Relaxed crystal structures

Ba3HfO5 (P4/nmm), relaxed in r2SCAN:
{"group": "P4/nmm", "origin": 2, "cell": {"a": 8.052, "c": 5.88}, "sites": [["Ba", "2c", 0.25, 0.25, 0.4538], ["Ba", "4d", 0, 0, 0], ["Hf", "2b", 0.75, 0.25, 0.5], ["O", "2c", 0.25, 0.25, 0.8854], ["O", "8i", 0.25, 0.5586, 0.2972]]}

Ba3HfO5 (Immm), relaxed in r2SCAN:
{"group": "Immm", "cell": {"a": 4.094, "b": 6.227, "c": 12.653}, "sites": [["Hf", "2a", 0, 0, 0], ["O", "2b", 0.5, 0, 0], ["Ba", "2c", 0.5, 0.5, 0], ["Ba", "4j", 0.5, 0, 0.2166], ["O", "8l", 0, 0.2359, 0.1206]]}

Ba3HfO5 (C2/m), relaxed in r2SCAN:
{"group": "C2/m", "cell": {"a": 18.477, "b": 6.024, "c": 7.255, "beta": 118.66}, "sites": [["Hf", "4i", 0.3371, 0, 0.0226], ["O", "4e", 0.25, 0.25, 0], ["O", "8j", 0.4173, 0.2398, 0.05], ["O", "4i", 0.3731, 0, 0.3494], ["O", "4i", 0.2752, 0, 0.6892], ["Ba", "4i", 0.2164, 0, 0.2797], ["Ba", "4i", 0.1251, 0, 0.7227], ["Ba", "4i", 0.553, 0, 0.2557]]}

Ba3HfO5 (P4/nmm), relaxed in r2SCAN:
{"group": "P4/nmm", "origin": 2, "cell": {"a": 4.133, "c": 75.663}, "sites": [["Hf", "2c", 0.25, 0.25, 0.0448], ["Hf", "2c", 0.25, 0.25, -0.1344], ["Hf", "2c", 0.25, 0.25, 0.224], ["Hf", "2c", 0.25, 0.25, -0.3135], ["O", "4f", 0.75, 0.25, 0.0448], ["O", "4f", 0.75, 0.25, 0.1344], ["O", "4f", 0.75, 0.25, 0.224], ["O", "4f", 0.75, 0.25, 0.3136], ["O", "2c", 0.25, 0.25, 0.0169], ["O", "2c", 0.25, 0.25, 0.0727], ["O", "2c", 0.25, 0.25, -0.1065], ["O", "2c", 0.25, 0.25, -0.1623], ["O", "2c", 0.25, 0.25, 0.1961], ["O", "2c", 0.25, 0.25, 0.2519], ["O", "2c", 0.25, 0.25, -0.2857], ["O", "2c", 0.25, 0.25, -0.3415], ["Ba", "2c", 0.25, 0.25, -0.0183], ["Ba", "2c", 0.25, 0.25, -0.0713], ["Ba", "2c", 0.25, 0.25, 0.1079], ["Ba", "2c", 0.25, 0.25, 0.1609], ["Ba", "2c", 0.25, 0.25, -0.1975], ["Ba", "2c", 0.25, 0.25, -0.2505], ["Ba", "2c", 0.25, 0.25, 0.2871], ["Ba", "2c", 0.25, 0.25, 0.3403], ["Ba", "2c", 0.25, 0.25, -0.3763], ["O", "2c", 0.25, 0.25, 0.3761], ["Ba", "2c", 0.25, 0.25, 0.4115], ["O", "2c", 0.25, 0.25, -0.4116], ["Ba", "2c", 0.25, 0.25, -0.4469], ["O", "2c", 0.25, 0.25, 0.4469], ["Ba", "2c", 0.25, 0.25, 0.4823], ["O", "2c", 0.25, 0.25, -0.4823]]}

Ba3HfO5 (P21/m), relaxed in r2SCAN:
{"group": "P2_1/m", "cell": {"a": 4.126, "b": 12.593, "c": 6.293, "beta": 92.88}, "sites": [["Ba", "2e", 0.1653, 0.25, 0.2738], ["Ba", "4f", 0.2648, 0.033, 0.7517], ["Hf", "2e", 0.7622, 0.25, 0.7548], ["O", "2e", 0.2677, 0.25, 0.7394], ["O", "4f", 0.1997, 0.6286, 0.0176], ["O", "4f", 0.2377, 0.6288, 0.4844]]}

Ba3HfO5 (P4/mmm), relaxed in r2SCAN:
{"group": "P4/mmm", "cell": {"a": 4.122, "c": 19.051}, "sites": [["O", "1a", 0, 0, 0], ["Ba", "1c", 0.5, 0.5, 0], ["Hf", "2g", 0, 0, 0.1114], ["O", "4i", 0, 0.5, 0.1106], ["O", "2g", 0, 0, 0.2213], ["Ba", "2h", 0.5, 0.5, 0.2161], ["Ba", "2g", 0, 0, 0.3598], ["O", "2h", 0.5, 0.5, 0.359], ["Ba", "1d", 0.5, 0.5, 0.5], ["O", "1b", 0, 0, 0.5]]}

RaBa2HfO5 (P4mm), relaxed in r2SCAN:
{"group": "P4mm", "cell": {"a": 4.152, "c": 9.563}, "sites": [["Hf", "1a", 0, 0, 0], ["O", "2c", 0.5, 0, -0.001], ["O", "1a", 0, 0, 0.2219], ["O", "1a", 0, 0, 0.7794], ["Ra", "1b", 0.5, 0.5, 0.2185], ["Ba", "1b", 0.5, 0.5, 0.7912], ["Ba", "1a", 0, 0, 0.5078], ["O", "1b", 0.5, 0.5, 0.5114]]}

RaBa2HfO5 (Immm), relaxed in r2SCAN:
{"group": "Immm", "cell": {"a": 4.122, "b": 6.309, "c": 12.622}, "sites": [["Hf", "2a", 0, 0, 0], ["O", "2b", 0.5, 0, 0], ["Ra", "2c", 0.5, 0.5, 0], ["Ba", "4j", 0.5, 0, 0.2169], ["O", "8l", 0, 0.2322, 0.1215]]}

Ba3HfO5 (Aem2), relaxed in r2SCAN:
{"group": "Aem2", "cell": {"a": 75.49, "b": 5.836, "c": 5.871}, "sites": [["Hf", "4c", 0.0449, 0.25, 0], ["Hf", "4c", -0.1346, 0.25, 0], ["Hf", "4c", 0.2243, 0.25, 0.0001], ["Hf", "4c", -0.3139, 0.25, 0.0005], ["O", "8d", 0.0449, 0, 0.25], ["O", "8d", 0.1346, 0, 0.25], ["O", "8d", 0.2243, 0, 0.2501], ["O", "8d", 0.314, -0.0005, 0.2508], ["O", "4c", 0.0169, 0.25, 0], ["O", "4c", 0.0728, 0.25, 0], ["O", "4c", -0.1066, 0.25, 0], ["O", "4c", -0.1625, 0.25, 0], ["O", "4c", 0.1963, 0.25, 0], ["O", "4c", 0.2522, 0.25, 0], ["O", "4c", -0.286, 0.25, -0.0003], ["O", "4c", -0.3419, 0.25, -0.002], ["Ba", "4c", -0.0183, 0.25, 0], ["Ba", "4c", -0.0714, 0.25, 0], ["Ba", "4c", 0.108, 0.25, 0], ["Ba", "4c", 0.1611, 0.25, 0], ["Ba", "4c", -0.1977, 0.25, 0.0001], ["Ba", "4c", -0.2508, 0.25, 0.0001], ["Ba", "4c", 0.2874, 0.25, 0.0005], ["Ba", "4c", 0.3407, 0.25, 0.0018], ["Ba", "4c", -0.3767, 0.25, 0.0179], ["O", "4c", 0.3764, 0.25, -0.0255], ["Ba", "4c", 0.4119, 0.25, 0.0207], ["O", "4c", -0.412, 0.25, -0.0286], ["Ba", "4c", -0.4471, 0.25, 0.0215], ["O", "4c", 0.4471, 0.25, -0.0284], ["Ba", "4c", 0.4824, 0.25, 0.0215], ["O", "4c", -0.4824, 0.25, -0.0289]]}

Ba3HfO5 (C2), relaxed in r2SCAN:
{"group": "C2", "cell": {"a": 14.081, "b": 4.152, "c": 12.489, "beta": 117.97}, "sites": [["Ba", "4c", 0.1103, 0, 0.4056], ["Ba", "4c", 0.1128, 0.0112, 0.9499], ["Ba", "4c", 0.1568, 0.5185, 0.6982], ["Hf", "4c", 0.1179, 0.5098, 0.1846], ["O", "2a", 0, 0.5131, 0], ["O", "2b", 0, 0.741, 0.5], ["O", "4c", 0.0083, 0.5029, 0.7699], ["O", "4c", 0.1148, 0.0094, 0.1797], ["O", "4c", 0.2313, 0.5227, 0.3672], ["O", "4c", 0.2401, 0.4989, 0.1313]]}
